Relaxed surfaces of WNb4CN4 (Amm2)

Miller indices refer to the conventional cell with roughly a = 2.9 Å, b = 2.9 Å, c = 25.5 Å. A slab's termination, or an adsorbate's site, needn't be the most stable one. Unless it was free, the lattice is the bulk crystal's, which may come from another functional.

A (001) slab (1 C, 4 N, 4 Nb and 1 W atoms), relaxed in r2SCAN with the first 4 atoms held:
10
Lattice="2.8657 0 0 0 2.947 0 0 0 25.8695" pbc="T T F"
N 1.433 0 10.805
Nb 0 0 12.512
N 1.433 1.474 13.372
Nb 0 1.474 15.071
W 0 0 7.439
C 1.433 1.474 8.159
Nb 0 1.474 9.928
N 1.433 0 15.922
Nb 0 0 17.689
N 1.433 1.474 18.283

A (001) slab (1 C, 4 N, 4 Nb and 1 W atoms), relaxed in r2SCAN with the first 4 atoms held:
10
Lattice="2.8657 0 0 0 2.947 0 0 0 25.84" pbc="T T F"
C 1.433 0 10.725
Nb 0 0 12.459
N 1.433 1.474 13.324
Nb 0 1.474 15.031
Nb 0 0 7.408
N 1.433 1.474 8.24
W 0 1.474 9.903
N 1.433 0 15.88
Nb 0 0 17.645
N 1.433 1.474 18.241

A (015) slab (5 C, 20 N, 20 Nb and 5 W atoms), relaxed in r2SCAN with the first 20 atoms held:
50
Lattice="2.8657 0 0 0 14.7322 0 0 0 25.8723" pbc="T T F"
Nb 0 2.955 10.809
W 0 5.9 10.81
Nb 0 8.818 10.826
Nb 0 11.769 10.823
Nb 0 14.723 10.819
N 1.433 2.942 12.518
C 1.433 5.93 12.494
N 1.433 8.818 12.528
N 1.433 11.762 12.529
N 1.433 14.715 12.525
Nb 0 1.464 13.371
Nb 0 4.428 13.361
W 0 7.373 13.362
Nb 0 10.292 13.378
Nb 0 13.243 13.375
C 1.433 7.404 15.046
N 1.433 1.456 15.077
N 1.433 4.416 15.07
N 1.433 10.292 15.08
N 1.433 13.236 15.081
N 1.433 5.88 7.592
N 1.433 8.817 7.624
N 1.433 11.757 7.617
N 1.433 14.702 7.601
C 1.433 3.023 7.751
Nb 0 1.415 8.204
Nb 0 7.372 8.218
Nb 0 10.296 8.221
Nb 0 13.217 8.211
W 0 4.487 8.272
N 1.433 1.463 9.96
C 1.433 4.458 9.968
N 1.433 7.346 9.976
N 1.433 10.287 9.982
N 1.433 13.236 9.973
Nb 0 2.938 15.927
Nb 0 5.903 15.941
W 0 8.83 15.885
Nb 0 14.722 15.93
Nb 0 11.777 15.956
N 1.433 2.931 17.624
C 1.433 8.861 17.562
N 1.433 14.72 17.621
N 1.433 5.896 17.665
N 1.433 11.78 17.673
W 0 10.246 18.329
Nb 0 4.373 18.443
Nb 0 1.459 18.492
Nb 0 7.44 18.482
Nb 0 13.309 18.484

A (017) slab (5 C, 20 N, 20 Nb and 5 W atoms), relaxed in r2SCAN with the first 20 atoms held:
50
Lattice="2.8657 0 0 0 16.4057 0 0 0 26.3725" pbc="T T F"
C 1.433 11.413 11.017
Nb 0 15.859 11.212
N 1.433 8.465 11.506
W 0 12.974 11.65
N 1.433 5.543 11.973
Nb 0 10.065 12.107
N 1.433 2.626 12.437
Nb 0 7.138 12.578
N 1.433 16.124 12.893
Nb 0 4.221 13.042
C 1.433 13.266 13.309
Nb 0 1.306 13.504
N 1.433 10.318 13.797
W 0 14.827 13.942
N 1.433 7.396 14.265
Nb 0 11.917 14.399
N 1.433 4.479 14.728
Nb 0 8.991 14.87
N 1.433 1.571 15.185
Nb 0 6.074 15.334
N 1.433 1.825 7.608
Nb 0 3.212 8.039
N 1.433 15.325 8.049
Nb 0 0.395 8.428
N 1.433 12.446 8.474
Nb 0 13.949 8.88
C 1.433 9.641 8.989
N 1.433 6.627 9.4
W 0 11.134 9.36
N 1.433 3.699 9.662
Nb 0 8.232 9.764
N 1.433 0.753 10.159
Nb 0 5.358 10.243
N 1.433 14.257 10.605
Nb 0 2.372 10.747
C 1.433 15.116 15.599
Nb 0 3.179 15.806
W 0 0.278 16.2
N 1.433 12.162 16.197
N 1.433 9.222 16.525
Nb 0 13.819 16.756
N 1.433 6.335 17.004
Nb 0 10.728 17.12
N 1.433 3.464 17.48
Nb 0 7.909 17.644
C 1.433 0.616 17.852
Nb 0 5.075 18.072
N 1.433 14.295 18.297
W 0 2.103 18.413
Nb 0 15.717 18.878

A (013) slab (4 C, 16 N, 16 Nb and 4 W atoms), relaxed in r2SCAN with the first 14 atoms held:
40
Lattice="2.8657 0 0 0 13.5018 0 0 0 25.9066" pbc="T T F"
Nb 0 7.696 11.285
N 1.433 12.209 11.281
C 1.433 1.646 11.822
Nb 0 10.597 11.84
Nb 0 0.008 12.39
N 1.433 4.476 12.401
W 0 2.899 12.947
N 1.433 7.366 12.959
Nb 0 5.762 13.515
N 1.433 10.267 13.514
Nb 0 8.661 14.07
N 1.433 13.174 14.066
C 1.433 2.611 14.607
Nb 0 11.562 14.624
N 1.433 5.377 7.618
Nb 0 3.975 8.005
N 1.433 8.297 8.139
Nb 0 6.806 8.472
N 1.433 11.181 8.68
Nb 0 9.652 9.012
C 1.433 0.656 9.28
N 1.433 3.513 9.628
Nb 0 12.495 9.552
W 0 1.885 10.154
N 1.433 6.414 10.184
Nb 0 4.795 10.732
N 1.433 9.305 10.729
Nb 0 0.959 15.19
N 1.433 5.444 15.184
W 0 3.833 15.691
N 1.433 8.344 15.823
N 1.433 11.251 16.259
Nb 0 6.715 16.362
Nb 0 9.739 16.849
N 1.433 0.613 16.866
C 1.433 3.475 17.33
Nb 0 12.484 17.404
N 1.433 6.138 17.901
Nb 0 1.92 17.966
W 0 4.716 18.309

A (011) slab (4 C, 16 N, 16 Nb and 4 W atoms), relaxed in r2SCAN with the first 16 atoms held:
40
Lattice="2.8657 0 0 0 12.8425 0 0 0 26.0991" pbc="T T F"
N 1.433 10.131 10.901
Nb 0 8.436 11.097
N 1.433 5.039 11.489
Nb 0 3.353 11.684
C 1.433 0.04 12.066
Nb 0 11.16 12.265
N 1.433 7.751 12.659
Nb 0 6.062 12.854
N 1.433 2.677 13.245
W 0 1.019 13.436
N 1.433 10.469 13.828
Nb 0 8.774 14.024
N 1.433 5.377 14.416
Nb 0 3.691 14.611
C 1.433 0.378 14.994
Nb 0 11.498 15.193
N 1.433 1.897 7.589
W 0 0.469 7.763
N 1.433 9.631 8.138
Nb 0 8.201 8.24
Nb 0 3.072 8.749
N 1.433 4.626 8.727
C 1.433 12.528 9.157
Nb 0 10.805 9.302
N 1.433 7.376 9.717
Nb 0 5.684 9.904
N 1.433 2.34 10.334
W 0 0.681 10.535
N 1.433 8.106 15.588
Nb 0 6.397 15.761
N 1.433 3.018 16.183
W 0 1.362 16.352
N 1.433 10.785 16.809
Nb 0 9.079 16.999
N 1.433 5.679 17.284
Nb 0 4.054 17.545
C 1.433 0.628 17.751
Nb 0 11.989 18.039
N 1.433 8.227 18.383
Nb 0 6.73 18.577
